Relaxed surfaces of Hf2Zr3N4 (P-3m1)

Miller indices refer to the conventional cell with roughly a = 3.2 Å, c = 13.3 Å. A slab's termination, or an adsorbate's site, needn't be the most stable one. Unless it was free, the lattice is the bulk crystal's, which may come from another functional.

A (0001) slab (2 Hf, 4 N and 3 Zr atoms), relaxed in RPBE:
9
Lattice="3.2574 0 0 -1.6287 2.821 0 0 0 25.6351" pbc="T T F"
Zr 0 1.881 7.537
N 0 0 8.884
Hf 1.629 0.94 10.127
N 0 1.881 11.439
Zr 0 0 12.818
N 1.629 0.94 14.196
Hf 0 1.881 15.508
N 0 0 16.751
Zr 1.629 0.94 18.099

A (0001) slab with CO added as an adsorbate (1 C, 8 Hf, 16 N, 1 O and 12 Zr atoms), relaxed in RPBE with the first 20 atoms held:
38
Lattice="6.5149 0 0 -3.2574 5.6421 0 0 0 25.6351" pbc="T T F"
Zr 0 1.881 6.287
Zr 3.257 1.881 6.287
Zr -1.629 4.702 6.287
Zr 1.629 4.702 6.287
N 0 0 7.634
N 3.257 0 7.634
N -1.629 2.821 7.634
N 1.629 2.821 7.634
Hf 1.629 0.94 8.877
Hf 4.886 0.94 8.877
Hf 0 3.761 8.877
Hf 3.257 3.761 8.877
N 0 1.881 10.189
N 3.257 1.881 10.189
N -1.629 4.702 10.189
N 1.629 4.702 10.189
Zr 0 0 11.568
Zr 3.257 0 11.568
Zr -1.629 2.821 11.568
Zr 1.629 2.821 11.568
N 1.63 0.948 12.948
N 4.891 0.938 12.946
N -0.004 3.763 12.949
N 3.251 3.757 12.948
Hf 0.006 1.893 14.236
Hf 3.264 1.877 14.229
Hf -1.637 4.706 14.218
Hf 1.621 4.69 14.236
N 3.252 0.002 15.503
N 1.64 2.815 15.487
N 4.881 2.825 15.503
N -3.254 5.64 15.506
Zr 4.95 0.903 16.887
Zr 1.637 0.961 16.874
Zr 3.244 3.744 16.874
Zr -0.097 3.818 16.921
C -1.608 4.69 18.129
O -2.764 5.357 18.429

A (0001) slab with CO added as an adsorbate (1 C, 8 Hf, 16 N, 1 O and 12 Zr atoms), relaxed in RPBE with the first 20 atoms held:
38
Lattice="6.5149 0 0 -3.2574 5.6421 0 0 0 25.6351" pbc="T T F"
Zr 0 1.881 6.287
Zr 3.257 1.881 6.287
Zr -1.629 4.702 6.287
Zr 1.629 4.702 6.287
N 0 0 7.634
N 3.257 0 7.634
N -1.629 2.821 7.634
N 1.629 2.821 7.634
Hf 1.629 0.94 8.877
Hf 4.886 0.94 8.877
Hf 0 3.761 8.877
Hf 3.257 3.761 8.877
N 0 1.881 10.189
N 3.257 1.881 10.189
N -1.629 4.702 10.189
N 1.629 4.702 10.189
Zr 0 0 11.568
Zr 3.257 0 11.568
Zr -1.629 2.821 11.568
Zr 1.629 2.821 11.568
N 1.637 0.948 12.943
N 4.88 0.944 12.94
N -0.002 3.763 12.943
N 3.255 3.751 12.943
Hf -1.635 4.705 14.218
Hf 0.006 1.897 14.253
Hf 3.268 1.875 14.268
Hf 1.618 4.688 14.253
N -3.246 5.636 15.421
N -1.618 2.821 15.505
N 1.614 2.83 15.51
N 0.005 5.632 15.505
Zr 1.625 0.957 16.864
Zr -0.076 3.804 16.854
Zr 3.241 3.758 16.864
Zr 5.076 0.831 16.999
C -3.168 5.591 18.23
O -1.963 4.896 18.347
